Relaxed surfaces of LiIrSn4 (I4/mcm)

Miller indices refer to the conventional cell with roughly a = 6.6 Å, c = 11.3 Å. A slab's termination, or an adsorbate's site, needn't be the most stable one. Unless it was free, the lattice is the bulk crystal's, which may come from another functional.

A (001) slab with O added as an adsorbate (4 Ir, 4 Li, 1 O and 16 Sn atoms), relaxed in RPBE with the first 17 atoms held:
25
Lattice="6.7377 0 0 0 6.7377 0 0 0 25.9534" pbc="T T F"
Li 0 0 6.167
Sn 4.451 1.163 7.399
Sn 1.163 2.287 7.399
Sn 5.575 4.451 7.399
Sn 2.287 5.575 7.399
Ir 3.369 3.369 8.92
Ir 0 0 8.967
Sn 2.318 1.036 10.025
Sn 5.702 2.318 10.025
Sn 1.036 4.42 10.025
Sn 4.42 5.702 10.025
Li 3.369 3.369 11.693
Li 0 0 11.76
Sn 2.333 1.051 13.428
Sn 5.687 2.333 13.428
Sn 1.051 4.405 13.428
Sn 4.405 5.687 13.428
Ir 0.032 0.043 14.497
Ir 3.369 3.361 14.465
Sn 1.128 2.164 16.011
Sn 4.488 0.995 16.056
Sn 2.06 5.517 16.142
Sn 5.402 4.195 16.294
O 4.759 2.446 17.54
Li 3.094 3.099 17.866

A (001) slab with O added as an adsorbate (4 Ir, 4 Li, 1 O and 16 Sn atoms), relaxed in RPBE with the first 17 atoms held:
25
Lattice="6.7377 0 0 0 6.7377 0 0 0 25.9534" pbc="T T F"
Li 0 0 6.167
Sn 4.451 1.163 7.399
Sn 1.163 2.287 7.399
Sn 5.575 4.451 7.399
Sn 2.287 5.575 7.399
Ir 3.369 3.369 8.92
Ir 0 0 8.967
Sn 2.318 1.036 10.025
Sn 5.702 2.318 10.025
Sn 1.036 4.42 10.025
Sn 4.42 5.702 10.025
Li 3.369 3.369 11.693
Li 0 0 11.76
Sn 2.333 1.051 13.428
Sn 5.687 2.333 13.428
Sn 1.051 4.405 13.428
Sn 4.405 5.687 13.428
Ir 3.386 3.363 14.525
Ir 0.008 0.024 14.564
Sn 4.494 1.05 16.047
Sn 1.1 2.252 16.023
Sn 5.643 4.487 16.045
Sn 2.226 5.608 16.081
O 4.656 1.937 17.789
Li 3.453 3.243 17.822

A (001) slab (4 Ir, 4 Li and 16 Sn atoms), relaxed in RPBE with the first 17 atoms held:
24
Lattice="6.7377 0 0 0 6.7377 0 0 0 25.9534" pbc="T T F"
Li 0 0 6.167
Sn 4.451 1.163 7.399
Sn 1.163 2.287 7.399
Sn 5.575 4.451 7.399
Sn 2.287 5.575 7.399
Ir 3.369 3.369 8.92
Ir 0 0 8.967
Sn 2.318 1.036 10.025
Sn 5.702 2.318 10.025
Sn 1.036 4.42 10.025
Sn 4.42 5.702 10.025
Li 3.369 3.369 11.693
Li 0 0 11.76
Sn 2.333 1.051 13.428
Sn 5.687 2.333 13.428
Sn 1.051 4.405 13.428
Sn 4.405 5.687 13.428
Ir 3.369 3.369 14.505
Ir 0 0 14.55
Sn 4.515 1.062 16.051
Sn 1.064 2.224 16.051
Sn 5.674 4.515 16.052
Sn 2.223 5.675 16.05
Li 3.369 3.368 17.282
